Relaxed surfaces of MnTa2O6 (P42/mnm)

Miller indices refer to the conventional cell with roughly a = 4.8 Å, c = 9.3 Å. A slab's termination, or an adsorbate's site, needn't be the most stable one. Unless it was free, the lattice is the bulk crystal's, which may come from another functional.

A (110) slab (16 Mn, 96 O and 32 Ta atoms), relaxed in r2SCAN:
144
Lattice="9.293 0 0 0 13.4901 0 0 0 27.802" pbc="T T F"
O 1.687 0 7.359
O 4.646 0.003 7.404
O 7.606 0 7.359
O 1.687 6.745 7.359
O 4.646 6.748 7.404
O 7.606 6.745 7.359
Mn 0 0.003 8.413
Mn 0 6.748 8.413
Ta 3.074 0.003 8.519
Ta 6.219 0.003 8.519
Ta 3.074 6.748 8.519
Ta 6.219 6.748 8.519
O 2.93 2.06 8.669
O 6.363 2.06 8.669
O 0 2.152 8.728
O 0 4.599 8.734
O 2.929 4.687 8.667
O 6.364 4.687 8.667
O 2.93 8.805 8.669
O 6.363 8.805 8.669
O 0 8.897 8.728
O 0 11.344 8.734
O 2.929 11.432 8.667
O 6.364 11.432 8.667
Mn 4.646 3.377 9.008
Mn 4.646 10.122 9.008
Ta 1.558 3.375 9.073
Ta 7.735 3.375 9.073
Ta 1.558 10.12 9.073
Ta 7.735 10.12 9.073
O 4.646 6.743 9.931
O 4.646 13.488 9.931
O 1.714 0.001 10.132
O 7.579 0.001 10.132
O 1.714 6.746 10.132
O 7.579 6.746 10.132
O 1.622 3.373 10.902
O 7.671 3.373 10.902
O 1.622 10.118 10.902
O 7.671 10.118 10.902
O 4.646 3.374 11.063
O 4.646 10.119 11.063
Mn 4.646 6.742 11.927
Mn 4.646 13.487 11.927
Ta 1.558 0 12.002
Ta 7.735 0 12.002
Ta 1.558 6.745 12.002
Ta 7.735 6.745 12.002
O 0 1.257 12.148
O 0 5.489 12.149
O 0 8.002 12.148
O 0 12.234 12.149
O 2.955 1.415 12.179
O 6.338 1.415 12.179
O 2.954 5.332 12.18
O 6.339 5.332 12.18
O 2.955 8.16 12.179
O 6.338 8.16 12.179
O 2.954 12.077 12.18
O 6.339 12.077 12.18
Ta 3.108 3.372 12.389
Ta 6.185 3.372 12.389
Ta 3.108 10.117 12.389
Ta 6.185 10.117 12.389
Mn 0 3.374 12.481
Mn 0 10.119 12.481
O 4.646 3.373 13.606
O 4.646 10.118 13.606
O 1.694 3.372 13.687
O 7.599 3.372 13.687
O 1.694 10.117 13.687
O 7.599 10.117 13.687
O 1.694 0.001 14.116
O 7.598 0.001 14.116
O 1.694 6.746 14.116
O 7.598 6.746 14.116
O 4.646 0.001 14.196
O 4.646 6.746 14.196
Mn 0 0.002 15.322
Mn 0 6.747 15.322
Ta 3.108 0.002 15.413
Ta 6.185 0.002 15.413
Ta 3.108 6.747 15.413
Ta 6.185 6.747 15.413
O 2.955 1.96 15.624
O 6.338 1.96 15.624
O 2.955 4.787 15.623
O 6.338 4.787 15.623
O 2.955 8.705 15.624
O 6.338 8.705 15.624
O 2.955 11.532 15.623
O 6.338 11.532 15.623
O 0 2.117 15.654
O 0 4.63 15.653
O 0 8.862 15.654
O 0 11.375 15.653
Ta 1.558 3.374 15.8
Ta 7.735 3.374 15.8
Ta 1.558 10.119 15.8
Ta 7.735 10.119 15.8
Mn 4.646 3.375 15.872
Mn 4.646 10.12 15.872
O 4.646 -0.001 16.738
O 4.646 6.744 16.738
O 1.621 0 16.899
O 7.672 0 16.899
O 1.621 6.745 16.899
O 7.672 6.745 16.899
O 1.713 3.373 17.669
O 7.58 3.373 17.669
O 1.713 10.118 17.669
O 7.58 10.118 17.669
O 4.646 3.373 17.87
O 4.646 10.118 17.87
Ta 1.558 0 18.728
Ta 7.735 0 18.728
Ta 1.558 6.745 18.728
Ta 7.735 6.745 18.728
Mn 4.646 6.741 18.793
Mn 4.646 13.486 18.793
O 0 1.223 19.071
O 2.93 1.313 19.131
O 6.362 1.313 19.131
O 2.929 5.431 19.134
O 6.364 5.431 19.134
O 0 5.521 19.071
O 0 7.968 19.071
O 2.93 8.058 19.131
O 6.362 8.058 19.131
O 2.929 12.176 19.134
O 6.364 12.176 19.134
O 0 12.266 19.071
Ta 3.073 3.372 19.282
Ta 6.22 3.372 19.282
Ta 3.073 10.117 19.282
Ta 6.22 10.117 19.282
Mn 0 3.374 19.392
Mn 0 10.119 19.392
O 1.689 3.37 20.444
O 4.646 3.372 20.396
O 7.604 3.37 20.444
O 1.689 10.115 20.444
O 4.646 10.117 20.396
O 7.604 10.115 20.444

A (100) slab (8 Mn, 48 O and 16 Ta atoms), relaxed in r2SCAN:
72
Lattice="4.7693 0 0 0 9.293 0 0 0 33.5619" pbc="T T F"
O 2.872 2.899 7.335
O 2.872 6.394 7.335
O 3.23 0 7.561
Mn 2.493 4.646 8.253
Ta 2.52 1.541 8.49
Ta 2.52 7.752 8.49
O 1.281 0 9.102
O 1.263 2.91 9.348
O 1.263 6.383 9.348
O 3.751 1.662 9.886
O 3.865 4.646 9.942
O 3.751 7.631 9.886
Mn 0.116 0 10.824
Ta 0.061 3.116 10.813
Ta 0.061 6.177 10.813
O 0.953 4.646 11.686
O 1.028 1.682 11.789
O 1.028 7.611 11.789
O 3.406 2.966 12.226
O 3.406 6.326 12.226
O 3.324 0 12.311
Ta 2.438 1.557 13.2
Mn 2.449 4.646 13.216
Ta 2.438 7.736 13.2
O 1.533 0 14.082
O 1.438 2.971 14.179
O 1.438 6.321 14.179
O 3.823 1.678 14.61
O 3.823 7.615 14.61
O 3.926 4.646 14.706
Mn 0.051 0 15.586
Ta 0.053 3.088 15.589
Ta 0.053 6.205 15.589
O 0.941 4.646 16.475
O 1.036 1.677 16.568
O 1.036 7.616 16.568
O 3.42 2.969 16.994
O 3.42 6.324 16.994
O 3.325 0 17.088
Ta 2.437 1.558 17.974
Mn 2.435 4.646 17.977
Ta 2.437 7.735 17.974
O 1.541 0 18.856
O 1.438 2.969 18.953
O 1.438 6.324 18.953
O 3.822 1.675 19.383
O 3.822 7.618 19.383
O 3.917 4.646 19.48
Mn 0.065 0 20.346
Ta 0.053 3.089 20.363
Ta 0.053 6.203 20.363
O 1.021 1.68 21.336
O 0.939 4.646 21.251
O 1.021 7.613 21.336
O 3.413 2.965 21.773
O 3.413 6.328 21.773
O 3.337 0 21.877
Ta 2.445 1.531 22.749
Mn 2.5 4.646 22.738
Ta 2.445 7.762 22.749
O 1.48 0 23.621
O 1.366 2.985 23.676
O 1.366 6.308 23.676
O 3.647 1.736 24.214
O 3.647 7.557 24.214
O 3.666 4.646 24.461
Ta 0.135 3.106 25.073
Ta 0.135 6.187 25.073
Mn 0.109 0 25.31
O 0.845 4.646 26.002
O 0.488 1.748 26.227
O 0.488 7.545 26.227
